Relaxed structures from a DFT study of AlCl3 adsorbed on fluorinated wurtzite ZnO(10-10), with 11.9 F per nm²

They can include metastable forms and reference structures, such as a clean host or a free molecule. Learned potentials proposed many of the starting structures, and made any amorphous part.

A slab (AlCl3F32O48Zn64), relaxed in r2SCAN+rVV10 with the first 72 atoms held:
148
Lattice="12.9027 0 0 0 10.3924 0 0 0 34" pbc="T T F"
F 0.228 5.084 5
F 6.679 5.086 5.002
F 0.231 10.291 5
F 6.679 10.28 5.001
F 3.348 4.795 5.56
F 9.8 4.792 5.567
F 3.35 9.99 5.565
F 9.803 9.985 5.575
Zn 5.143 0.086 6.165
Zn 11.598 0.092 6.163
Zn 5.142 5.278 6.165
Zn 11.596 5.282 6.166
Zn 1.609 5.006 6.352
Zn 8.059 5.004 6.354
Zn 1.609 10.204 6.354
Zn 8.057 10.197 6.355
O 4.894 1.881 6.752
O 11.345 1.885 6.753
O 4.891 7.072 6.755
O 11.343 7.074 6.755
F 1.657 1.815 6.924
F 8.106 1.809 6.923
F 1.655 7.01 6.924
F 8.105 7.008 6.924
Zn 6.365 2.623 7.646
Zn 12.816 2.628 7.646
O 0.067 4.546 7.565
O 6.515 4.541 7.564
Zn 6.362 7.818 7.645
Zn 12.815 7.821 7.645
O 0.065 9.74 7.562
O 6.511 9.736 7.564
Zn 3.394 2.386 7.68
Zn 9.843 2.387 7.68
Zn 3.392 7.582 7.68
Zn 9.842 7.583 7.68
F 2.96 4.326 7.984
F 9.396 4.321 7.989
F 2.952 9.521 7.987
F 9.393 9.515 7.994
Zn 0.012 5.168 9.414
Zn 6.463 5.165 9.413
Zn 0.011 10.362 9.412
Zn 6.462 10.361 9.413
O 0.015 1.943 9.505
O 6.466 1.941 9.506
O 0.015 7.141 9.506
O 6.466 7.138 9.506
O 3.229 1.921 9.574
O 9.68 1.92 9.573
O 3.228 7.118 9.574
O 9.68 7.115 9.574
Zn 3.212 5.186 9.766
Zn 9.664 5.185 9.766
Zn 3.213 10.382 9.767
Zn 9.664 10.382 9.767
Zn 1.595 2.583 10.441
Zn 4.875 2.57 10.447
Zn 8.046 2.583 10.441
Zn 11.327 2.569 10.447
Zn 1.595 7.781 10.441
Zn 4.876 7.765 10.447
Zn 8.047 7.78 10.441
Zn 11.326 7.766 10.447
O 1.552 4.545 10.519
O 4.884 4.542 10.481
O 8.002 4.544 10.52
O 11.336 4.541 10.481
O 1.551 9.742 10.519
O 4.884 9.737 10.481
O 8.002 9.741 10.52
O 11.336 9.738 10.481
Zn 1.605 0.04 12.339
O 8.033 1.896 12.333
O 11.408 1.941 12.319
O 1.579 1.999 12.316
O 4.877 1.954 12.309
Zn 4.882 5.181 12.346
Zn 11.32 5.224 12.324
O 4.88 7.149 12.344
O 1.534 7.159 12.308
O 8.008 7.172 12.335
Zn 4.914 10.381 12.332
Zn 1.535 5.201 12.377
Zn 8.002 5.206 12.375
O 11.293 7.19 12.376
Zn 8.046 10.306 12.415
Zn 11.351 10.355 12.354
Zn 9.704 2.485 13.042
Zn 3.211 7.818 13.023
Zn 3.247 2.633 13.077
O 9.686 4.448 13.094
O 3.193 4.571 13.217
Zn 9.622 7.815 13.197
O 3.236 9.752 13.19
O 6.441 4.493 13.276
O 0.049 9.706 13.253
O 6.428 9.727 13.299
O 9.754 9.778 13.334
Zn 6.455 2.524 13.396
Zn 0.03 2.692 13.35
O 12.851 4.669 13.425
Zn 0.006 7.747 13.42
Zn 6.457 7.757 13.492
F 9.385 6.654 14.846
F 2.858 6.987 14.815
F 3.183 1.798 14.869
Zn 0.154 0.123 14.969
F 10.011 2.193 15.008
Zn 9.791 4.69 14.974
Zn 3.308 5.061 15.112
F 8.057 8.947 15.141
Zn 3.548 10.225 15.051
O 6.34 1.9 15.219
O 0.246 2.042 15.155
Zn 6.246 5.061 15.154
Zn 6.528 10.351 15.232
Zn 12.723 5.375 15.28
O 6.398 6.949 15.274
Zn 9.746 10.046 15.336
O 0.023 7.308 15.357
F 8.036 4.146 15.698
F 1.775 9.675 15.795
O 4.737 4.395 16.033
F 1.558 4.59 15.973
O 4.965 9.67 16.057
O 11.498 10.307 16.09
O 11.223 4.588 16.194
Zn 11.545 1.91 16.44
Zn 8.095 7.373 16.426
F 8.412 0.563 16.472
Zn 1.53 2.576 16.522
Zn 4.905 2.564 16.532
Zn 1.703 7.712 16.466
Zn 7.769 2.37 16.593
Zn 5.19 7.865 16.622
Zn 11.831 8.438 16.687
F 9.929 8.28 16.79
F 3.409 7.345 17.244
F 3.165 2.212 17.36
F 0.005 2.505 17.721
F 6.778 7.942 17.73
F 0.429 8.255 17.83
F 6.362 2.565 17.853
Al 10.725 4.678 17.862
Cl 9.897 2.598 18.119
Cl 8.844 5.765 18.111
Cl 12.201 5.428 19.122

A slab (AlCl3F32O48Zn64), relaxed in r2SCAN+rVV10 with the first 72 atoms held:
148
Lattice="12.9027 0 0 0 10.3924 0 0 0 34" pbc="T T F"
F 0.228 5.084 5
F 6.679 5.086 5.002
F 0.231 10.291 5
F 6.679 10.28 5.001
F 3.348 4.795 5.56
F 9.8 4.792 5.567
F 3.35 9.99 5.565
F 9.803 9.985 5.575
Zn 5.143 0.086 6.165
Zn 11.598 0.092 6.163
Zn 5.142 5.278 6.165
Zn 11.596 5.282 6.166
Zn 1.609 5.006 6.352
Zn 8.059 5.004 6.354
Zn 1.609 10.204 6.354
Zn 8.057 10.197 6.355
O 4.894 1.881 6.752
O 11.345 1.885 6.753
O 4.891 7.072 6.755
O 11.343 7.074 6.755
F 1.657 1.815 6.924
F 8.106 1.809 6.923
F 1.655 7.01 6.924
F 8.105 7.008 6.924
Zn 6.365 2.623 7.646
Zn 12.816 2.628 7.646
O 0.067 4.546 7.565
O 6.515 4.541 7.564
Zn 6.362 7.818 7.645
Zn 12.815 7.821 7.645
O 0.065 9.74 7.562
O 6.511 9.736 7.564
Zn 3.394 2.386 7.68
Zn 9.843 2.387 7.68
Zn 3.392 7.582 7.68
Zn 9.842 7.583 7.68
F 2.96 4.326 7.984
F 9.396 4.321 7.989
F 2.952 9.521 7.987
F 9.393 9.515 7.994
Zn 0.012 5.168 9.414
Zn 6.463 5.165 9.413
Zn 0.011 10.362 9.412
Zn 6.462 10.361 9.413
O 0.015 1.943 9.505
O 6.466 1.941 9.506
O 0.015 7.141 9.506
O 6.466 7.138 9.506
O 3.229 1.921 9.574
O 9.68 1.92 9.573
O 3.228 7.118 9.574
O 9.68 7.115 9.574
Zn 3.212 5.186 9.766
Zn 9.664 5.185 9.766
Zn 3.213 10.382 9.767
Zn 9.664 10.382 9.767
Zn 1.595 2.583 10.441
Zn 4.875 2.57 10.447
Zn 8.046 2.583 10.441
Zn 11.327 2.569 10.447
Zn 1.595 7.781 10.441
Zn 4.876 7.765 10.447
Zn 8.047 7.78 10.441
Zn 11.326 7.766 10.447
O 1.552 4.545 10.519
O 4.884 4.542 10.481
O 8.002 4.544 10.52
O 11.336 4.541 10.481
O 1.551 9.742 10.519
O 4.884 9.737 10.481
O 8.002 9.741 10.52
O 11.336 9.738 10.481
Zn 11.356 0.005 12.329
O 4.881 1.933 12.347
O 8.011 1.935 12.316
O 1.556 1.96 12.318
O 11.343 1.975 12.344
Zn 4.901 5.188 12.346
O 8.06 7.148 12.289
O 11.381 7.145 12.31
O 1.574 7.189 12.328
Zn 4.879 10.352 12.345
Zn 1.534 5.226 12.362
Zn 8.002 5.189 12.386
Zn 11.336 5.175 12.353
O 4.898 7.166 12.363
Zn 1.566 10.385 12.378
Zn 7.994 10.364 12.38
Zn 3.218 2.668 13.012
Zn 9.704 7.786 13.046
Zn 9.662 2.605 13.067
Zn 3.228 7.747 13.149
O 9.67 4.543 13.227
O 3.207 4.599 13.188
O 9.689 9.735 13.158
O 6.44 4.514 13.299
O 12.901 4.565 13.342
O 3.227 9.711 13.26
O 6.417 9.7 13.349
O 12.898 9.78 13.346
Zn 0.015 2.598 13.424
Zn 6.469 2.574 13.405
Zn 6.517 7.714 13.426
Zn 0.007 7.804 13.405
F 3.008 1.901 14.835
F 9.521 1.732 14.869
F 9.948 7.037 14.854
F 2.983 6.958 14.997
Zn 9.868 10.13 15.048
Zn 3.345 4.983 15.113
Zn 9.784 5.053 15.114
O 6.893 6.892 15.1
Zn 3.327 10.303 15.073
Zn 6.407 0.007 15.166
Zn 12.727 0.082 15.199
Zn 6.291 5.125 15.232
Zn 12.782 5.285 15.187
O 0.074 7.199 15.245
O 6.606 1.943 15.264
O 0 1.999 15.285
F 8.105 9.476 15.621
O 4.816 4.188 15.883
F 8.122 4.348 15.908
F 1.612 4.458 15.919
F 1.615 9.768 15.874
O 11.292 4.572 16.072
O 11.294 9.676 16.097
O 4.798 0.07 16.221
Zn 4.867 2.318 16.371
Zn 8.102 2.352 16.396
Zn 1.466 2.472 16.527
Zn 7.907 7.622 16.501
Zn 1.489 7.777 16.493
Zn 11.428 7.826 16.573
Zn 11.501 2.786 16.668
F 3.134 2.162 17.346
F 9.608 7.448 17.314
F 9.733 2.329 17.357
F 3.153 8.115 17.427
Zn 4.775 9.133 17.621
F 7.555 0.508 17.701
F 6.415 8.151 17.656
F 0.054 7.683 17.794
F 0.084 2.57 17.877
Cl 6.297 3.009 18.402
Al 6.903 1.044 19.172
Cl 5.054 10.325 19.597
Cl 8.155 1.106 20.817

A slab (AlCl3F32O48Zn64), relaxed in r2SCAN+rVV10 with the first 72 atoms held:
148
Lattice="12.9027 0 0 0 10.3924 0 0 0 34" pbc="T T F"
F 0.228 5.084 5
F 6.679 5.086 5.002
F 0.231 10.291 5
F 6.679 10.28 5.001
F 3.348 4.795 5.56
F 9.8 4.792 5.567
F 3.35 9.99 5.565
F 9.803 9.985 5.575
Zn 5.143 0.086 6.165
Zn 11.598 0.092 6.163
Zn 5.142 5.278 6.165
Zn 11.596 5.282 6.166
Zn 1.609 5.006 6.352
Zn 8.059 5.004 6.354
Zn 1.609 10.204 6.354
Zn 8.057 10.197 6.355
O 4.894 1.881 6.752
O 11.345 1.885 6.753
O 4.891 7.072 6.755
O 11.343 7.074 6.755
F 1.657 1.815 6.924
F 8.106 1.809 6.923
F 1.655 7.01 6.924
F 8.105 7.008 6.924
Zn 6.365 2.623 7.646
Zn 12.816 2.628 7.646
O 0.067 4.546 7.565
O 6.515 4.541 7.564
Zn 6.362 7.818 7.645
Zn 12.815 7.821 7.645
O 0.065 9.74 7.562
O 6.511 9.736 7.564
Zn 3.394 2.386 7.68
Zn 9.843 2.387 7.68
Zn 3.392 7.582 7.68
Zn 9.842 7.583 7.68
F 2.96 4.326 7.984
F 9.396 4.321 7.989
F 2.952 9.521 7.987
F 9.393 9.515 7.994
Zn 0.012 5.168 9.414
Zn 6.463 5.165 9.413
Zn 0.011 10.362 9.412
Zn 6.462 10.361 9.413
O 0.015 1.943 9.505
O 6.466 1.941 9.506
O 0.015 7.141 9.506
O 6.466 7.138 9.506
O 3.229 1.921 9.574
O 9.68 1.92 9.573
O 3.228 7.118 9.574
O 9.68 7.115 9.574
Zn 3.212 5.186 9.766
Zn 9.664 5.185 9.766
Zn 3.213 10.382 9.767
Zn 9.664 10.382 9.767
Zn 1.595 2.583 10.441
Zn 4.875 2.57 10.447
Zn 8.046 2.583 10.441
Zn 11.327 2.569 10.447
Zn 1.595 7.781 10.441
Zn 4.876 7.765 10.447
Zn 8.047 7.78 10.441
Zn 11.326 7.766 10.447
O 1.552 4.545 10.519
O 4.884 4.542 10.481
O 8.002 4.544 10.52
O 11.336 4.541 10.481
O 1.551 9.742 10.519
O 4.884 9.737 10.481
O 8.002 9.741 10.52
O 11.336 9.738 10.481
O 7.987 1.918 12.29
O 11.371 1.945 12.329
O 1.526 1.992 12.326
O 4.881 1.961 12.331
Zn 11.37 5.22 12.324
O 4.891 7.14 12.344
O 1.534 7.154 12.315
O 8.03 7.168 12.32
Zn 4.948 10.386 12.32
Zn 1.577 0.025 12.352
Zn 1.543 5.19 12.39
Zn 4.869 5.167 12.354
Zn 8.004 5.208 12.361
O 11.339 7.184 12.372
Zn 8.069 10.345 12.41
Zn 11.329 10.357 12.359
Zn 3.212 2.614 13.043
Zn 9.665 2.575 12.964
Zn 3.212 7.81 13.021
O 9.704 4.517 13.113
Zn 9.666 7.806 13.146
O 3.26 9.749 13.129
O 3.201 4.546 13.237
O 6.445 4.534 13.29
O 0.016 9.714 13.28
O 6.47 9.7 13.302
O 9.725 9.742 13.348
Zn 6.467 2.566 13.41
Zn 12.888 2.639 13.448
O 12.872 4.625 13.427
Zn 6.473 7.736 13.441
Zn 0.026 7.75 13.479
F 3.024 1.755 14.827
F 9.441 1.841 14.758
F 2.925 6.951 14.803
F 9.373 6.828 14.87
Zn 0.081 0.123 15.027
Zn 9.787 4.874 14.982
Zn 3.526 10.217 14.998
Zn 3.341 5.004 15.149
O 6.417 1.866 15.223
Zn 6.371 5.197 15.159
Zn 6.354 10.339 15.167
O 0.078 2.036 15.281
Zn 12.778 5.293 15.293
O 6.558 7.1 15.288
Zn 9.846 10.283 15.285
O 0.069 7.23 15.392
F 8.073 4.115 15.563
F 1.77 9.627 15.601
F 8.093 9.572 15.783
F 1.604 4.448 15.967
O 4.871 4.494 16.024
O 4.877 9.614 16.063
O 11.195 4.646 16.183
O 11.508 10.106 16.179
Zn 7.993 2.232 16.396
Zn 1.635 2.358 16.44
Zn 1.745 7.735 16.434
Zn 8.124 7.556 16.537
Zn 5.129 2.703 16.617
Zn 5.185 7.831 16.654
Zn 11.837 8.239 16.846
F 9.535 1.334 17.109
Zn 11.652 1.49 17.085
F 9.922 8.075 17.059
F 3.421 7.254 17.238
F 3.355 2.306 17.272
F 0.626 8.62 17.719
F 0.563 1.48 17.791
F 6.682 2.553 17.77
F 6.712 7.83 17.832
Al 10.804 4.882 17.86
Cl 8.73 5.439 18.079
Cl 12.117 6.359 18.66
Cl 11.166 3.011 18.896

A slab (AlCl3F32O48Zn64), relaxed in r2SCAN+rVV10 with the first 72 atoms held:
148
Lattice="12.9027 0 0 0 10.3924 0 0 0 34" pbc="T T F"
F 0.228 5.084 5
F 6.679 5.086 5.002
F 0.231 10.291 5
F 6.679 10.28 5.001
F 3.348 4.795 5.56
F 9.8 4.792 5.567
F 3.35 9.99 5.565
F 9.803 9.985 5.575
Zn 5.143 0.086 6.165
Zn 11.598 0.092 6.163
Zn 5.142 5.278 6.165
Zn 11.596 5.282 6.166
Zn 1.609 5.006 6.352
Zn 8.059 5.004 6.354
Zn 1.609 10.204 6.354
Zn 8.057 10.197 6.355
O 4.894 1.881 6.752
O 11.345 1.885 6.753
O 4.891 7.072 6.755
O 11.343 7.074 6.755
F 1.657 1.815 6.924
F 8.106 1.809 6.923
F 1.655 7.01 6.924
F 8.105 7.008 6.924
Zn 6.365 2.623 7.646
Zn 12.816 2.628 7.646
O 0.067 4.546 7.565
O 6.515 4.541 7.564
Zn 6.362 7.818 7.645
Zn 12.815 7.821 7.645
O 0.065 9.74 7.562
O 6.511 9.736 7.564
Zn 3.394 2.386 7.68
Zn 9.843 2.387 7.68
Zn 3.392 7.582 7.68
Zn 9.842 7.583 7.68
F 2.96 4.326 7.984
F 9.396 4.321 7.989
F 2.952 9.521 7.987
F 9.393 9.515 7.994
Zn 0.012 5.168 9.414
Zn 6.463 5.165 9.413
Zn 0.011 10.362 9.412
Zn 6.462 10.361 9.413
O 0.015 1.943 9.505
O 6.466 1.941 9.506
O 0.015 7.141 9.506
O 6.466 7.138 9.506
O 3.229 1.921 9.574
O 9.68 1.92 9.573
O 3.228 7.118 9.574
O 9.68 7.115 9.574
Zn 3.212 5.186 9.766
Zn 9.664 5.185 9.766
Zn 3.213 10.382 9.767
Zn 9.664 10.382 9.767
Zn 1.595 2.583 10.441
Zn 4.875 2.57 10.447
Zn 8.046 2.583 10.441
Zn 11.327 2.569 10.447
Zn 1.595 7.781 10.441
Zn 4.876 7.765 10.447
Zn 8.047 7.78 10.441
Zn 11.326 7.766 10.447
O 1.552 4.545 10.519
O 4.884 4.542 10.481
O 8.002 4.544 10.52
O 11.336 4.541 10.481
O 1.551 9.742 10.519
O 4.884 9.737 10.481
O 8.002 9.741 10.52
O 11.336 9.738 10.481
O 11.328 1.933 12.317
O 1.519 1.968 12.328
O 4.879 1.954 12.324
O 8.014 1.968 12.319
Zn 4.912 5.191 12.328
Zn 11.343 5.168 12.332
O 11.389 7.149 12.332
O 1.568 7.17 12.331
O 4.915 7.164 12.343
O 8.005 7.172 12.327
Zn 4.929 10.379 12.341
Zn 1.532 0.008 12.383
Zn 8.061 -0.001 12.402
Zn 1.566 5.197 12.362
Zn 7.974 5.202 12.359
Zn 11.335 10.372 12.352
Zn 3.198 2.584 13.043
Zn 3.244 7.842 13.023
Zn 9.691 7.767 13.029
O 9.645 4.577 13.114
Zn 9.66 2.556 13.162
O 3.24 4.538 13.165
O 3.231 9.775 13.177
O 0.005 4.524 13.308
O 6.436 4.531 13.335
O 9.715 9.697 13.275
Zn 6.45 2.55 13.417
Zn 0.02 7.814 13.407
Zn 6.478 7.8 13.446
O 6.479 9.765 13.351
O 12.876 9.782 13.409
Zn 12.855 2.537 13.481
F 10.77 2.925 14.801
F 3.144 6.985 14.832
F 8.842 1.377 14.872
F 3.124 1.824 14.878
F 9.78 7.017 14.857
Zn 9.908 4.88 14.993
Zn 3.499 4.963 15.02
Zn 0.048 5.178 15.11
Zn 3.429 10.268 15.066
Zn 6.354 0.043 15.22
Zn 6.384 5.201 15.185
Zn 9.775 10.081 15.2
Zn 12.806 0.099 15.265
O 6.301 1.975 15.275
O 0.129 7.147 15.27
O 6.52 7.121 15.274
O 0.209 1.988 15.366
F 1.683 9.563 15.714
F 8.152 4.375 15.785
F 1.765 4.479 15.782
F 8.039 9.502 15.989
O 4.856 9.605 16.011
O 4.888 4.601 16.152
O 11.366 5.067 16.197
Zn 1.667 7.621 16.249
O 11.306 9.66 16.211
Zn 7.914 2.405 16.438
Zn 11.308 7.029 16.432
Zn 1.609 2.461 16.63
Zn 11.655 3.084 16.648
Zn 7.867 7.576 16.631
Zn 4.995 7.817 16.616
Zn 5.039 2.761 16.669
F 9.585 7.308 17.336
F 3.169 7.458 17.328
F 3.319 2.239 17.388
Cl 9.827 2.238 17.694
F 0.305 3.408 17.718
F 6.58 2.56 17.827
F 6.415 7.565 17.893
F 12.402 7.946 17.882
Al 11.696 9.549 17.94
Cl 0.519 0.41 18.269
Cl 10.204 9.643 19.388
